Relaxed structures from a DFT study of the C54 TiSi2(001) / 3 atomic planes of N-terminated rock-salt TiN(111) / bcc Mo(110) junction

They can include metastable forms and reference structures, such as a clean host or a free molecule. Learned potentials proposed many of the starting structures, and made any amorphous part.

The stack (98 Mo, 36 N, 68 Si and 52 Ti atoms), relaxed in r2SCAN under constraints:
254
Lattice="8.1175 0 0 -3.7439 17.0986 0 0 0 36" pbc="T T F"
Ti 2.052 1.221 6.5
Si 4.787 1.224 6.508
Si 7.434 1.219 6.508
Si 0.773 3.667 6.508
Si 3.42 3.661 6.508
Ti 6.156 3.664 6.5
Si -0.594 6.104 6.508
Ti 2.142 6.107 6.5
Si 4.877 6.109 6.508
Ti -1.872 8.549 6.5
Si 3.51 8.547 6.508
Si 0.863 8.552 6.508
Si -0.504 10.989 6.508
Ti 2.232 10.992 6.5
Si 4.967 10.995 6.508
Ti -1.782 13.435 6.5
Si 0.953 13.437 6.508
Si 3.6 13.432 6.508
Si -3.06 15.88 6.508
Si -0.414 15.875 6.508
Ti 2.322 15.877 6.5
Ti 0 0 8.638
Si 2.735 0.003 8.63
Si 1.368 2.44 8.63
Ti 4.104 2.443 8.638
Si 6.839 2.445 8.63
Ti 0.09 4.885 8.638
Si 2.825 4.888 8.63
Si 5.472 4.883 8.63
Si -1.188 7.331 8.63
Si 1.458 7.325 8.63
Ti 4.194 7.328 8.638
Ti 0.18 9.771 8.638
Si 2.915 9.773 8.63
Si 5.562 9.768 8.63
Si -1.099 12.216 8.63
Si 1.548 12.211 8.63
Ti 4.284 12.213 8.638
Si -2.465 14.653 8.63
Ti 0.27 14.656 8.638
Si 3.005 14.659 8.63
Si 1.638 17.096 8.63
Ti 6.082 1.275 10.746
Ti -1.805 11.002 10.74
Ti 2.32 13.383 10.712
Si 5.049 13.43 10.73
Si 3.663 15.853 10.718
Si 0.945 15.981 10.72
Si 0.745 1.212 10.79
Si -0.664 3.67 10.797
Ti 2.082 3.657 10.774
Si 4.817 3.7 10.758
Si 0.81 6.083 10.807
Si 3.449 6.134 10.774
Ti 6.199 6.094 10.801
Si -0.536 8.525 10.755
Si 4.947 8.527 10.823
Ti 2.2 8.555 10.772
Si 3.589 10.905 10.762
Si 0.932 11.001 10.783
Si -0.426 13.425 10.785
Ti -1.738 15.869 10.755
Si 3.35 1.261 10.885
Si 1.606 14.735 12.626
Si 6.863 0.023 12.7
Si -1.071 9.764 12.779
Ti 4.274 14.58 12.836
Si 1.407 4.836 12.939
Ti 4.074 4.949 12.905
Ti 0.134 7.345 12.927
Si 2.897 7.35 12.915
Si 1.551 9.85 12.892
Si 3.054 12.109 12.852
Si -2.497 12.25 12.865
Si -1.119 14.626 12.874
Ti 0.079 2.42 12.957
Si 2.816 2.498 13.038
Si 5.393 2.607 12.963
Si 6.772 4.72 12.988
Si 5.511 7.267 12.967
Ti 4.311 9.763 13.041
Ti 0.31 12.273 12.953
Ti 0.347 17.044 13.002
Si -2.319 17.088 12.952
Si 2.655 13.505 14.727
Si 0.38 14.479 14.763
Ti 2.383 15.968 14.763
Si 7.687 0.824 14.907
Si 5.221 1.261 14.923
Si -3.17 15.718 14.891
Si 0.03 3.9 15.014
Si -0.751 6.117 14.974
Ti 1.944 6.16 15.024
Si 0.906 8.647 14.992
Ti -1.746 8.679 14.984
Si -0.231 10.814 14.977
Si 5.433 11.063 14.982
Ti -1.858 13.453 15.037
Si 3.567 8.69 15.234
Ti 2.302 11.025 15.183
Ti 2.073 1.104 15.331
Si 4.456 5.663 15.3
N 3.888 7.197 16.238
N 2.785 12.912 16.407
N -0.182 13.96 16.43
N -2.47 12.019 16.501
N -2.912 14.934 16.472
N 0.228 0.806 16.595
N 5.22 1.737 16.597
N 2.381 2.58 16.631
N 3.362 9.951 16.619
N 0.504 11.099 16.623
N -0.759 16.934 16.586
N -0.512 3.572 16.668
N 4.671 4.604 16.674
N -1.218 6.441 16.668
N 1.065 8.243 16.734
N 2.191 15.847 16.696
N 1.698 5.436 16.82
N -1.851 9.224 16.86
Ti 6.519 0.401 17.485
Ti 0.411 15.658 17.542
Ti 5.846 3.274 17.627
Ti 2.901 4.148 17.641
Ti 3.951 11.745 17.617
Ti 1.052 12.734 17.625
Ti 3.363 14.591 17.64
Ti -1.834 13.679 17.7
Ti -2.422 16.524 17.707
Ti 3.566 1.347 17.776
Ti 0.646 2.31 17.789
Ti -0.668 7.986 17.838
Ti 1.639 9.851 17.842
Ti -0.001 5.145 17.877
Ti 5.219 6.087 17.914
Ti 2.214 7.007 17.891
Ti 4.587 8.995 17.9
Ti -1.224 10.818 17.865
N 3.951 16.208 18.847
N 4.798 0.047 18.871
N 6.985 1.926 18.9
N 4.09 2.917 18.944
N 2.305 11.534 18.889
N -0.579 12.496 18.925
N 4.602 13.372 18.88
N 1.696 14.33 18.861
N -1.199 15.274 18.886
N 1.833 0.989 18.957
N 1.166 3.842 19.021
N 6.324 4.774 19.011
N 3.419 5.744 19.026
N 5.166 10.579 19.006
N 0.508 6.732 19.092
N 5.725 7.698 19.094
N 2.827 8.635 19.082
N -0.037 9.61 19.054
Mo 2.947 13.117 20.148
Mo -2.909 14.998 20.138
Mo 2.267 15.913 20.121
Mo 0.085 0.677 20.171
Mo 5.281 1.606 20.179
Mo 2.347 2.531 20.235
Mo -0.617 3.446 20.236
Mo 4.561 4.431 20.232
Mo 1.696 5.375 20.247
Mo -1.703 9.269 20.238
Mo 3.508 10.248 20.205
Mo 0.665 11.241 20.171
Mo -2.263 12.2 20.173
Mo 0.037 14.069 20.16
Mo -0.66 16.854 20.183
Mo -1.234 6.308 20.257
Mo 4.036 7.293 20.262
Mo 1.157 8.272 20.265
Mo 1.637 0.388 22.459
Mo 6.765 1.251 22.46
Mo 3.777 2.11 22.475
Mo 0.774 2.97 22.487
Mo 5.885 3.835 22.498
Mo 2.867 4.677 22.54
Mo 5.751 10.688 22.542
Mo 2.7 11.546 22.527
Mo -0.332 12.392 22.521
Mo 4.769 13.238 22.501
Mo 1.763 14.08 22.482
Mo -1.241 14.925 22.472
Mo 3.878 15.775 22.453
Mo 0.891 16.628 22.456
Mo -0.161 5.535 22.561
Mo 4.907 6.385 22.587
Mo 1.857 7.233 22.601
Mo -1.228 8.093 22.599
Mo 3.801 8.962 22.569
Mo 0.702 9.831 22.553
Mo 0.131 0.837 24.73
Mo 5.233 1.688 24.736
Mo 2.216 2.537 24.749
Mo 3.355 13.687 24.749
Mo 0.333 14.537 24.744
Mo -2.687 15.388 24.736
Mo 2.414 16.236 24.731
Mo -0.599 17.086 24.731
Mo 7.311 3.388 24.755
Mo 4.287 4.238 24.769
Mo 1.257 5.089 24.781
Mo 6.34 5.941 24.788
Mo 3.297 6.805 24.795
Mo 0.252 7.669 24.79
Mo 5.326 8.536 24.784
Mo 2.286 9.399 24.775
Mo -0.747 10.261 24.771
Mo 4.333 11.122 24.767
Mo 1.299 11.98 24.762
Mo -1.735 12.834 24.756
Mo 1.631 0.413 26.991
Mo 6.72 1.268 26.991
Mo 3.692 2.123 26.991
Mo 0.663 2.978 26.991
Mo 5.752 3.833 26.991
Mo 2.724 4.688 26.991
Mo -0.304 5.543 26.991
Mo 4.785 6.398 26.991
Mo 1.757 7.253 26.991
Mo -1.272 8.108 26.991
Mo 3.818 8.963 26.991
Mo 0.789 9.818 26.991
Mo -2.239 10.673 26.991
Mo 2.85 11.528 26.991
Mo -0.178 12.382 26.991
Mo 4.911 13.237 26.991
Mo 1.883 14.092 26.991
Mo -1.146 14.947 26.991
Mo 3.944 15.802 26.991
Mo 0.915 16.657 26.991
Mo 0.117 0.841 29.232
Mo 5.206 1.696 29.232
Mo 2.177 2.551 29.232
Mo 7.267 3.406 29.232
Mo 4.238 4.261 29.232
Mo 1.21 5.116 29.232
Mo 6.299 5.97 29.232
Mo 3.271 6.825 29.232
Mo 0.243 7.68 29.232
Mo 5.332 8.535 29.232
Mo 2.303 9.39 29.232
Mo -0.725 10.245 29.232
Mo 4.364 11.1 29.232
Mo 1.336 11.955 29.232
Mo -1.692 12.81 29.232
Mo 3.397 13.665 29.232
Mo 0.368 14.52 29.232
Mo -2.66 15.375 29.232
Mo 2.429 16.23 29.232
Mo -0.599 17.085 29.232

The stack (98 Mo, 36 N, 66 Si and 51 Ti atoms), relaxed in r2SCAN under constraints:
251
Lattice="8.1175 0 0 -3.7439 17.0986 0 0 0 36" pbc="T T F"
Ti 2.052 1.221 6.5
Si 4.787 1.224 6.508
Si 7.434 1.219 6.508
Si 0.773 3.667 6.508
Si 3.42 3.661 6.508
Ti 6.156 3.664 6.5
Si -0.594 6.104 6.508
Ti 2.142 6.107 6.5
Si 4.877 6.109 6.508
Ti -1.872 8.549 6.5
Si 3.51 8.547 6.508
Si 0.863 8.552 6.508
Si -0.504 10.989 6.508
Ti 2.232 10.992 6.5
Si 4.967 10.995 6.508
Ti -1.782 13.435 6.5
Si 0.953 13.437 6.508
Si 3.6 13.432 6.508
Si -3.06 15.88 6.508
Si -0.414 15.875 6.508
Ti 2.322 15.877 6.5
Ti 0 0 8.638
Si 2.735 0.003 8.63
Si 1.368 2.44 8.63
Ti 4.104 2.443 8.638
Si 6.839 2.445 8.63
Ti 0.09 4.885 8.638
Si 2.825 4.888 8.63
Si 5.472 4.883 8.63
Si -1.188 7.331 8.63
Si 1.458 7.325 8.63
Ti 4.194 7.328 8.638
Ti 0.18 9.771 8.638
Si 2.915 9.773 8.63
Si 5.562 9.768 8.63
Si -1.099 12.216 8.63
Si 1.548 12.211 8.63
Ti 4.284 12.213 8.638
Si -2.465 14.653 8.63
Ti 0.27 14.656 8.638
Si 3.005 14.659 8.63
Si 1.638 17.096 8.63
Si -0.598 3.594 10.72
Si 4.838 3.675 10.749
Si 0.844 6.063 10.728
Si 3.489 6.123 10.733
Si 4.908 8.623 10.748
Ti 2.308 13.403 10.745
Si 0.749 1.233 10.775
Si 3.375 1.239 10.773
Ti 6.112 1.202 10.813
Ti 2.141 3.63 10.764
Ti 6.22 6.124 10.755
Si -0.606 8.582 10.766
Ti 2.157 8.555 10.789
Ti -1.842 10.986 10.8
Si 0.898 11.006 10.778
Si 3.525 11.007 10.822
Si -0.439 13.403 10.768
Si 5.037 13.441 10.803
Si 1.053 15.823 10.758
Ti -1.715 15.881 10.829
Si 3.654 15.874 10.811
Si 7.048 4.793 12.791
Si 1.467 4.869 12.81
Ti 4.366 5.08 12.823
Ti 0.119 7.263 12.789
Si 5.525 7.51 12.846
Si 1.663 14.61 12.844
Ti 0.304 17.058 12.834
Ti 0.001 2.45 12.933
Si 5.405 2.559 12.87
Si 2.948 7.301 12.862
Si 1.397 9.794 12.894
Ti 0.148 12.143 12.948
Si 5.443 12.166 12.892
Si -0.916 14.536 12.927
Si 1.289 0.159 12.98
Si 2.629 2.262 12.994
Ti 4.161 9.728 12.986
Ti 4.381 14.758 12.967
Si -1.225 9.747 13.085
Si 2.888 12.314 13.108
Si 3.124 17.051 13.081
Si 6.61 6.285 14.524
Si 5.422 1.019 14.684
Si 3.572 3.73 14.67
Si -1.261 16.081 14.681
Si 0.873 8.233 14.849
Ti 2.18 6.018 14.949
Ti -2.133 13.507 14.934
Ti 6.16 3.806 15.002
Si 3.335 8.428 15.084
Si 5.537 9.892 15.145
Ti 2.062 10.793 15.161
Ti 1.457 13.57 15.235
Si 0.936 3.116 15.339
Si -0.513 11.602 15.351
Si 3.859 15.472 15.442
N -2.296 11.414 16.125
N 4.397 3.662 16.245
N 6.588 5.688 16.194
N 3.557 6.907 16.236
N 1.957 1.99 16.33
N 7.422 2.838 16.32
N 1.351 4.668 16.285
N 2.155 15.157 16.3
N 5.087 0.899 16.381
N 5.956 8.73 16.428
N 2.521 12.352 16.445
N -0.326 13.241 16.353
N -0.998 16.127 16.409
N 4.217 16.922 16.428
N 0.762 7.631 16.488
N 3.061 9.537 16.519
N 0.274 10.518 16.494
N 4.829 14.278 16.493
Ti 4.755 5.505 17.12
Ti 3.233 0.744 17.242
Ti 0.305 1.477 17.437
Ti -1.061 7.333 17.423
Ti 5.603 2.516 17.494
Ti 2.643 3.49 17.548
Ti -0.317 4.448 17.526
Ti 0.265 14.943 17.486
Ti 2.464 16.727 17.526
Ti 4.245 8.281 17.649
Ti 3.574 11.133 17.623
Ti -2.062 13.015 17.647
Ti 3.15 13.879 17.648
Ti 1.882 6.362 17.65
Ti 1.331 9.222 17.677
Ti -1.502 10.157 17.737
Ti 0.824 12.093 17.735
Ti -2.671 15.834 17.712
N 6.055 4.142 18.613
N 3.204 5.09 18.623
N 5.42 6.857 18.627
N 1.674 0.398 18.681
N 6.811 1.264 18.713
N 3.865 2.194 18.654
N 0.896 3.163 18.687
N 0.16 6.011 18.727
N 0.775 16.535 18.703
N 2.424 7.895 18.846
N -0.459 8.822 18.821
N 4.373 12.695 18.826
N 1.425 13.727 18.815
N -1.403 14.603 18.769
N 3.72 15.545 18.825
N 4.801 9.858 18.856
N 2.007 10.825 18.87
N -0.935 11.787 18.885
Mo 4.349 3.787 19.924
Mo 3.751 6.606 19.896
Mo 8.089 0.074 19.993
Mo 5.133 1.012 19.95
Mo 2.16 1.971 19.95
Mo 7.326 2.883 19.958
Mo 1.474 4.714 19.958
Mo 6.569 5.616 19.962
Mo 0.634 7.501 20.049
Mo 5.929 8.412 20.002
Mo 0.272 10.405 19.973
Mo 2.689 12.404 20.033
Mo -0.239 13.373 20.034
Mo -3.103 14.326 20.024
Mo 2.039 15.303 20.037
Mo -0.85 16.246 19.99
Mo 3.093 9.403 20.062
Mo 5.5 11.381 20.071
Mo 3.736 1.734 22.237
Mo 0.743 2.596 22.241
Mo 5.866 3.454 22.231
Mo 2.879 4.316 22.241
Mo -0.121 5.174 22.238
Mo 4.997 6.022 22.245
Mo 1.621 0.04 22.287
Mo 6.734 0.885 22.259
Mo 1.993 6.886 22.278
Mo -1.037 7.73 22.318
Mo 4.061 8.575 22.342
Mo -0.103 12.002 22.338
Mo 4.908 12.869 22.349
Mo 1.854 13.726 22.343
Mo -1.186 14.591 22.342
Mo 3.901 15.438 22.326
Mo 0.881 16.296 22.313
Mo 1.001 9.427 22.375
Mo -2.034 10.274 22.384
Mo 2.967 11.139 22.383
Mo 0.185 0.493 24.534
Mo 5.281 1.345 24.527
Mo 2.269 2.195 24.519
Mo 7.371 3.045 24.511
Mo 4.356 3.89 24.514
Mo 1.342 4.742 24.521
Mo 6.438 5.587 24.529
Mo 3.416 6.438 24.54
Mo 0.392 7.283 24.55
Mo -0.54 16.74 24.546
Mo 5.476 8.133 24.571
Mo 2.439 8.992 24.574
Mo -0.601 9.852 24.581
Mo 4.469 10.716 24.571
Mo 1.431 11.583 24.577
Mo -1.609 12.443 24.565
Mo 3.474 13.312 24.567
Mo 0.434 14.167 24.561
Mo -2.6 15.03 24.557
Mo 2.486 15.885 24.551
Mo 1.729 0.044 26.781
Mo 6.818 0.899 26.781
Mo 3.79 1.754 26.781
Mo 0.762 2.609 26.781
Mo 5.851 3.464 26.781
Mo 2.822 4.319 26.781
Mo -0.206 5.174 26.781
Mo 4.883 6.029 26.781
Mo 1.855 6.884 26.781
Mo -1.173 7.739 26.781
Mo 3.916 8.593 26.781
Mo 0.888 9.448 26.781
Mo -2.141 10.303 26.781
Mo 2.948 11.158 26.781
Mo -0.08 12.013 26.781
Mo 5.009 12.868 26.781
Mo 1.981 13.723 26.781
Mo -1.047 14.578 26.781
Mo 4.042 15.433 26.781
Mo 1.013 16.288 26.781
Mo 0.215 0.472 29.022
Mo 5.304 1.327 29.022
Mo 2.276 2.181 29.022
Mo 7.365 3.036 29.022
Mo 4.337 3.891 29.022
Mo 1.308 4.746 29.022
Mo 6.397 5.601 29.022
Mo 3.369 6.456 29.022
Mo 0.341 7.311 29.022
Mo 5.43 8.166 29.022
Mo 2.402 9.021 29.022
Mo -0.627 9.876 29.022
Mo 4.463 10.731 29.022
Mo 1.434 11.586 29.022
Mo -1.594 12.441 29.022
Mo 3.495 13.296 29.022
Mo 0.467 14.151 29.022
Mo -2.562 15.005 29.022
Mo 2.528 15.86 29.022
Mo -0.501 16.715 29.022

The stack (97 Mo, 36 N, 70 Si and 53 Ti atoms), relaxed in r2SCAN under constraints:
256
Lattice="8.1175 0 0 -3.7439 17.0986 0 0 0 36" pbc="T T F"
Ti 2.052 1.221 6.5
Si 4.787 1.224 6.508
Si 7.434 1.219 6.508
Si 0.773 3.667 6.508
Si 3.42 3.661 6.508
Ti 6.156 3.664 6.5
Si -0.594 6.104 6.508
Ti 2.142 6.107 6.5
Si 4.877 6.109 6.508
Ti -1.872 8.549 6.5
Si 3.51 8.547 6.508
Si 0.863 8.552 6.508
Si -0.504 10.989 6.508
Ti 2.232 10.992 6.5
Si 4.967 10.995 6.508
Ti -1.782 13.435 6.5
Si 0.953 13.437 6.508
Si 3.6 13.432 6.508
Si -3.06 15.88 6.508
Si -0.414 15.875 6.508
Ti 2.322 15.877 6.5
Ti 0 0 8.638
Si 2.735 0.003 8.63
Si 1.368 2.44 8.63
Ti 4.104 2.443 8.638
Si 6.839 2.445 8.63
Ti 0.09 4.885 8.638
Si 2.825 4.888 8.63
Si 5.472 4.883 8.63
Si -1.188 7.331 8.63
Si 1.458 7.325 8.63
Ti 4.194 7.328 8.638
Ti 0.18 9.771 8.638
Si 2.915 9.773 8.63
Si 5.562 9.768 8.63
Si -1.099 12.216 8.63
Si 1.548 12.211 8.63
Ti 4.284 12.213 8.638
Si -2.465 14.653 8.63
Ti 0.27 14.656 8.638
Si 3.005 14.659 8.63
Si 1.638 17.096 8.63
Si 0.757 1.227 10.735
Ti 6.139 1.186 10.736
Si -0.622 3.654 10.723
Ti 2.089 3.663 10.724
Si 4.795 3.686 10.702
Si 3.436 6.126 10.736
Ti 6.165 6.138 10.719
Si 3.389 1.204 10.785
Si 0.783 6.125 10.766
Ti 2.154 8.55 10.758
Si -0.583 8.557 10.795
Si 4.895 8.601 10.801
Ti -1.838 10.994 10.808
Si 0.903 11.005 10.784
Si 3.543 11.005 10.823
Si -0.443 13.404 10.774
Ti 2.3 13.43 10.783
Si 5.038 13.421 10.843
Si 3.677 15.811 10.789
Ti -1.714 15.892 10.766
Si 1.026 15.879 10.794
Si 5.403 2.482 12.707
Si 6.867 4.872 12.724
Si 2.764 2.443 12.847
Si 1.368 4.89 12.824
Ti 4.144 4.911 12.818
Si 1.45 9.78 12.832
Si -0.943 14.64 12.809
Si 1.338 0.099 12.895
Ti 0.015 2.412 12.865
Si 2.827 7.273 12.862
Si 5.488 7.353 12.87
Si 2.99 12.228 12.941
Si 1.656 14.715 12.916
Si 3.113 17.048 12.863
Ti 4.093 0.024 12.979
Ti 0.104 7.294 12.956
Si -1.189 9.688 12.964
Si -2.506 12.184 12.997
Ti 0.257 12.215 12.98
Ti 4.152 9.765 13.05
Ti 4.444 14.68 13.081
Ti 6.088 3.691 14.811
Si 7 1.306 14.866
Si 4.52 1.703 14.917
Si 0.743 3.584 14.915
Si 3.368 3.824 14.923
Si 4.879 6.194 14.911
Si -0.444 5.754 14.961
Si 3.339 8.231 15.021
Si 0.528 8.744 15.034
Ti 2.12 10.901 15.049
Si -0.544 10.953 15.044
Ti -1.56 13.524 15.048
Si -2.365 15.979 14.97
Ti 2.103 6.032 15.07
Si 1.162 13.487 15.067
Si 0.026 15.604 15.079
Ti 2.51 15.923 15.124
Ti 2.043 1.398 15.181
Ti 6.088 8.391 15.24
Si 4.792 10.737 15.3
Si 3.881 13.704 15.377
N 4.354 12.199 16.27
N 6.873 0.617 16.484
N 0.961 2.755 16.544
N -2.237 16.876 16.543
N 3.783 1.641 16.596
N 3.166 4.636 16.556
N 0.343 5.74 16.602
N 5.492 6.599 16.596
N 2.644 7.558 16.6
N 6.15 3.77 16.746
N -0.294 8.483 16.665
N 4.983 9.538 16.683
N 3.608 14.887 16.716
N 0.77 15.963 16.685
N -0.893 11.315 16.753
N 1.379 13.148 16.825
N 2.013 10.341 16.903
N -1.539 14.098 16.922
Ti 5.598 2.047 17.434
Ti 0.411 1.107 17.661
Ti -0.254 3.966 17.732
Ti -0.874 6.865 17.737
Ti 3.344 0.127 17.778
Ti 2.679 3.047 17.759
Ti 4.958 4.966 17.75
Ti 2.022 5.928 17.811
Ti 4.341 7.822 17.784
Ti -2.749 15.334 17.832
Ti 1.415 8.766 17.901
Ti -1.45 9.719 17.893
Ti 3.705 10.576 17.941
Ti -2.064 12.517 17.932
Ti 2.48 16.328 17.87
Ti 0.856 11.605 17.97
Ti 0.182 14.37 17.994
Ti 2.963 13.522 18.121
N 5.077 0.574 18.933
N 2.111 1.449 18.903
N 7.277 2.388 18.873
N 4.405 3.326 18.887
N 1.448 4.295 18.942
N 6.65 5.243 18.959
N 3.719 6.195 18.98
N 0.78 7.103 19.012
N 6.017 8.059 18.987
N 4.222 16.705 18.991
N 3.133 9.018 19.061
N 0.215 9.965 19.125
N 5.455 10.926 19.12
N 2.569 11.856 19.13
N -0.414 12.839 19.109
N 4.865 13.791 19.111
N 1.946 14.773 19.142
N -0.958 15.742 19.077
Mo 6.79 0.893 20.231
Mo 3.844 1.791 20.183
Mo 0.887 2.698 20.173
Mo 6.072 3.641 20.182
Mo 3.144 4.568 20.199
Mo 0.208 5.498 20.233
Mo 5.4 6.452 20.224
Mo 2.474 7.411 20.242
Mo -2.183 17.054 20.242
Mo -0.446 8.342 20.265
Mo 4.809 9.324 20.254
Mo 1.883 10.289 20.304
Mo -0.995 11.323 20.302
Mo 4.235 12.256 20.325
Mo -1.512 14.243 20.333
Mo 3.737 15.169 20.309
Mo 0.846 16.11 20.264
Mo 0.235 0.429 22.518
Mo 5.354 1.281 22.49
Mo 2.367 2.124 22.485
Mo -0.618 3 22.49
Mo 4.508 3.848 22.493
Mo 1.512 4.697 22.511
Mo 6.629 5.547 22.533
Mo 3.629 6.389 22.549
Mo -0.502 16.648 22.52
Mo 0.624 7.24 22.576
Mo 5.715 8.089 22.58
Mo 2.681 8.936 22.602
Mo -0.384 9.813 22.588
Mo 4.657 10.662 22.613
Mo 1.542 11.563 22.579
Mo 3.518 13.247 22.638
Mo 0.5 14.091 22.55
Mo -2.59 14.968 22.591
Mo 2.515 15.811 22.571
Mo -1.52 12.402 22.652
Mo 6.915 0.852 24.785
Mo 3.898 1.693 24.77
Mo 0.883 2.544 24.77
Mo 5.987 3.392 24.768
Mo 2.973 4.238 24.775
Mo -0.041 5.092 24.787
Mo 5.055 5.942 24.793
Mo 2.03 6.796 24.8
Mo -1 7.654 24.805
Mo 4.085 8.508 24.81
Mo 1.052 9.384 24.804
Mo -1.989 10.232 24.822
Mo 3.093 11.099 24.822
Mo 0.049 11.954 24.829
Mo 5.118 12.828 24.828
Mo 2.077 13.688 24.822
Mo -0.937 14.531 24.789
Mo 4.131 15.397 24.823
Mo 1.1 16.245 24.787
Mo -1.922 17.092 24.788
Mo 0.348 0.408 27.032
Mo 5.437 1.263 27.032
Mo 2.408 2.118 27.032
Mo -0.62 2.973 27.032
Mo 4.469 3.828 27.032
Mo 1.441 4.683 27.032
Mo 6.53 5.538 27.032
Mo 3.502 6.393 27.032
Mo 0.474 7.248 27.032
Mo 5.563 8.103 27.032
Mo 2.534 8.958 27.032
Mo -0.494 9.812 27.032
Mo 4.595 10.667 27.032
Mo 1.567 11.522 27.032
Mo -1.461 12.377 27.032
Mo 3.628 13.232 27.032
Mo 0.599 14.087 27.032
Mo -2.429 14.942 27.032
Mo 2.66 15.797 27.032
Mo -0.368 16.652 27.032
Mo 6.951 0.836 29.272
Mo 3.923 1.691 29.272
Mo 0.894 2.546 29.272
Mo 5.984 3.4 29.272
Mo 2.955 4.255 29.272
Mo -0.073 5.11 29.272
Mo 5.016 5.965 29.272
Mo 1.988 6.82 29.272
Mo -1.041 7.675 29.272
Mo 4.049 8.53 29.272
Mo 1.02 9.385 29.272
Mo -2.008 10.24 29.272
Mo 3.081 11.095 29.272
Mo 0.053 11.95 29.272
Mo 5.142 12.805 29.272
Mo 2.114 13.66 29.272
Mo -0.915 14.515 29.272
Mo 4.175 15.37 29.272
Mo 1.146 16.224 29.272
Mo -1.882 17.079 29.272

One of the parted halves (70 Si and 35 Ti atoms), relaxed in r2SCAN with the first 42 atoms held:
105
Lattice="8.1175 0 0 -3.7439 17.0986 0 0 0 36" pbc="T T F"
Ti 2.052 1.221 6.5
Si 4.787 1.224 6.508
Si 7.434 1.219 6.508
Si 0.773 3.667 6.508
Si 3.42 3.661 6.508
Ti 6.156 3.664 6.5
Si -0.594 6.104 6.508
Ti 2.142 6.107 6.5
Si 4.877 6.109 6.508
Ti -1.872 8.549 6.5
Si 3.51 8.547 6.508
Si 0.863 8.552 6.508
Si -0.504 10.989 6.508
Ti 2.232 10.992 6.5
Si 4.967 10.995 6.508
Ti -1.782 13.435 6.5
Si 0.953 13.437 6.508
Si 3.6 13.432 6.508
Si -3.06 15.88 6.508
Si -0.414 15.875 6.508
Ti 2.322 15.877 6.5
Ti 0 0 8.638
Si 2.735 0.003 8.63
Si 1.368 2.44 8.63
Ti 4.104 2.443 8.638
Si 6.839 2.445 8.63
Ti 0.09 4.885 8.638
Si 2.825 4.888 8.63
Si 5.472 4.883 8.63
Si -1.188 7.331 8.63
Si 1.458 7.325 8.63
Ti 4.194 7.328 8.638
Ti 0.18 9.771 8.638
Si 2.915 9.773 8.63
Si 5.562 9.768 8.63
Si -1.099 12.216 8.63
Si 1.548 12.211 8.63
Ti 4.284 12.213 8.638
Si -2.465 14.653 8.63
Ti 0.27 14.656 8.638
Si 3.005 14.659 8.63
Si 1.638 17.096 8.63
Ti 6.11 1.222 10.746
Ti 2.098 3.664 10.746
Ti 6.201 6.107 10.746
Ti 2.188 8.55 10.746
Ti -1.828 10.992 10.746
Ti 2.275 13.435 10.746
Ti -1.738 15.878 10.746
Si 0.734 1.24 10.769
Si 3.369 1.203 10.769
Si -0.644 3.647 10.769
Si 4.838 3.683 10.769
Si 0.824 6.125 10.768
Si 3.46 6.089 10.769
Si -0.553 8.532 10.768
Si 4.928 8.568 10.767
Si 0.912 11.011 10.767
Si 3.55 10.974 10.767
Si -0.465 13.417 10.768
Si 5.017 13.453 10.769
Si 1.003 15.895 10.769
Si 3.639 15.859 10.768
Si 6.778 0.002 12.864
Si 2.767 2.447 12.865
Si 5.442 2.441 12.864
Si 1.431 4.886 12.864
Si 6.874 4.891 12.864
Si 2.861 7.334 12.863
Si 5.534 7.33 12.863
Si -1.155 9.773 12.863
Si 1.517 9.772 12.862
Si -2.501 12.21 12.863
Si 2.945 12.212 12.862
Si -1.072 14.656 12.864
Si 1.602 14.651 12.864
Si -2.408 17.095 12.864
Ti 4.057 -0.001 12.964
Ti 0.046 2.444 12.964
Ti 4.152 4.888 12.963
Ti 0.138 7.33 12.961
Ti 4.239 9.772 12.959
Ti 0.222 12.213 12.96
Ti 4.325 14.655 12.962
Ti 2.05 1.223 14.938
Ti 6.158 3.666 14.938
Ti 2.147 6.111 14.941
Ti -1.869 8.552 14.945
Ti 2.23 10.993 14.946
Ti -1.788 13.433 14.943
Ti 2.316 15.876 14.938
Si 7.352 1.062 15.013
Si 4.865 1.381 15.014
Si 3.344 3.508 15.014
Si 0.856 3.827 15.012
Si -0.669 5.956 15.013
Si 4.959 6.268 15.009
Si 3.437 8.403 15.011
Si 0.945 8.704 15.006
Si -0.584 10.843 15.008
Si 5.043 11.141 15.01
Si 3.517 13.278 15.007
Si 1.027 13.584 15.013
Si -0.497 15.716 15.01
Si -2.985 16.034 15.014
